Relaxed crystal structures

PuNiAl (P-62m), relaxed in r2SCAN:
{"group": "P-62m", "cell": {"a": 6.81, "c": 3.981}, "sites": [["Pu", "3f", 0.4307, 0, 0], ["Ni", "1a", 0, 0, 0], ["Ni", "2d", "1/3", "2/3", 0.5], ["Al", "3g", 0.7705, 0, 0.5]]}

TiNiGa (P-62m), relaxed in PBE:
{"group": "P-62m", "cell": {"a": 6.829, "c": 3.116}, "sites": [["Ti", "3f", 0.3913, 0, 0], ["Ni", "1a", 0, 0, 0], ["Ni", "2d", "1/3", "2/3", 0.5], ["Ga", "3g", 0.7254, 0, 0.5]]}

Ti3Ni3GaSi2 (P-62m), relaxed in r2SCAN:
{"group": "P-62m", "cell": {"a": 6.058, "c": 3.75}, "sites": [["Ti", "3f", 0.4347, 0, 0], ["Ga", "1a", 0, 0, 0], ["Si", "2d", "1/3", "2/3", 0.5], ["Ni", "3g", 0.7466, 0, 0.5]]}

Sc3Ni3GaSi2 (P-62m), relaxed in r2SCAN:
{"group": "P-62m", "cell": {"a": 6.267, "c": 3.952}, "sites": [["Sc", "3f", 0.4355, 0, 0], ["Ga", "1a", 0, 0, 0], ["Si", "2d", "1/3", "2/3", 0.5], ["Ni", "3g", 0.7585, 0, 0.5]]}

Hf3Ni3GaSi2 (P-62m), relaxed in r2SCAN:
{"group": "P-62m", "cell": {"a": 6.301, "c": 3.853}, "sites": [["Hf", "3f", 0.427, 0, 0], ["Ga", "1a", 0, 0, 0], ["Si", "2d", "1/3", "2/3", 0.5], ["Ni", "3g", 0.7473, 0, 0.5]]}

Ni6GaSi2 (P-62m), relaxed in r2SCAN:
{"group": "P-62m", "cell": {"a": 6.525, "c": 2.671}, "sites": [["Ni", "3f", 0.3753, 0, 0], ["Ga", "1a", 0, 0, 0], ["Si", "2d", "1/3", "2/3", 0.5], ["Ni", "3g", 0.6978, 0, 0.5]]}

Ti3Ni3GaSi2 (P-62m), relaxed in PBE:
{"group": "P-62m", "cell": {"a": 6.117, "c": 3.765}, "sites": [["Ti", "3f", 0.4344, 0, 0], ["Ga", "1a", 0, 0, 0], ["Si", "2d", "1/3", "2/3", 0.5], ["Ni", "3g", 0.7458, 0, 0.5]]}
